Relaxed surfaces of Li5AsO5 (C2/m)

Miller indices refer to the conventional cell with roughly a = 9.4 Å, b = 3.9 Å, c = 5.6 Å, beta = 109.3°. A slab's termination, or an adsorbate's site, needn't be the most stable one. Unless it was free, the lattice is the bulk crystal's, which may come from another functional.

A (010) slab (6 As, 30 Li and 30 O atoms), relaxed in r2SCAN:
66
Lattice="5.5709 0 0 -2.5746 8.7878 0 0 0 23.7604" pbc="T T F"
Li 0 0 6.434
O 4.112 1.187 6.774
O 1.582 1.344 6.781
Li 3.006 2.726 6.773
O -1.287 4.394 6.804
Li -0.009 6.062 6.773
O 1.414 7.444 6.781
O -1.115 7.601 6.774
Li -0.033 2.463 6.906
Li 3.029 6.325 6.906
As 2.785 0 7.04
As -1.287 4.394 8.553
O 2.785 0 8.782
O -0.047 3.058 8.81
O 2.964 3.182 8.811
Li 1.498 4.394 8.832
O 0.032 5.605 8.811
O 3.043 5.73 8.81
Li 4.106 1.595 8.887
Li 1.572 1.775 8.87
Li 1.425 7.012 8.87
Li -1.11 7.193 8.887
Li 0 0 10.826
O 4.12 1.216 10.839
O 1.546 1.341 10.836
Li -0.073 2.631 10.85
Li 2.991 2.806 10.826
Li 0.005 5.981 10.826
Li 3.069 6.157 10.85
O 1.45 7.447 10.836
O -1.124 7.572 10.839
As 2.785 0 11.031
O -1.287 4.394 10.979
As -1.287 4.394 12.729
O 2.785 0 12.781
Li 4.078 1.587 12.934
Li 1.571 1.763 12.911
O -0.048 3.053 12.925
O 2.949 3.178 12.921
Li 1.498 4.394 12.935
O 0.047 5.61 12.921
O 3.045 5.735 12.925
Li 1.425 7.025 12.911
Li -1.082 7.2 12.934
Li 0 0 14.928
O 4.105 1.212 14.95
Li -0.074 2.618 14.891
Li 2.963 2.799 14.873
Li 0.034 5.988 14.873
Li 3.07 6.169 14.891
O -1.108 7.576 14.95
O 1.545 1.336 14.95
O -1.287 4.394 14.978
O 1.452 7.451 14.95
As 2.785 0 15.207
As -1.287 4.394 16.72
Li 1.531 1.931 16.854
Li 1.465 6.857 16.854
O 2.785 0 16.956
Li 4.063 1.668 16.987
O -0.084 3.05 16.979
O 2.957 3.207 16.987
O 0.039 5.581 16.987
O 3.081 5.738 16.979
Li -1.067 7.12 16.987
Li 1.498 4.394 17.326
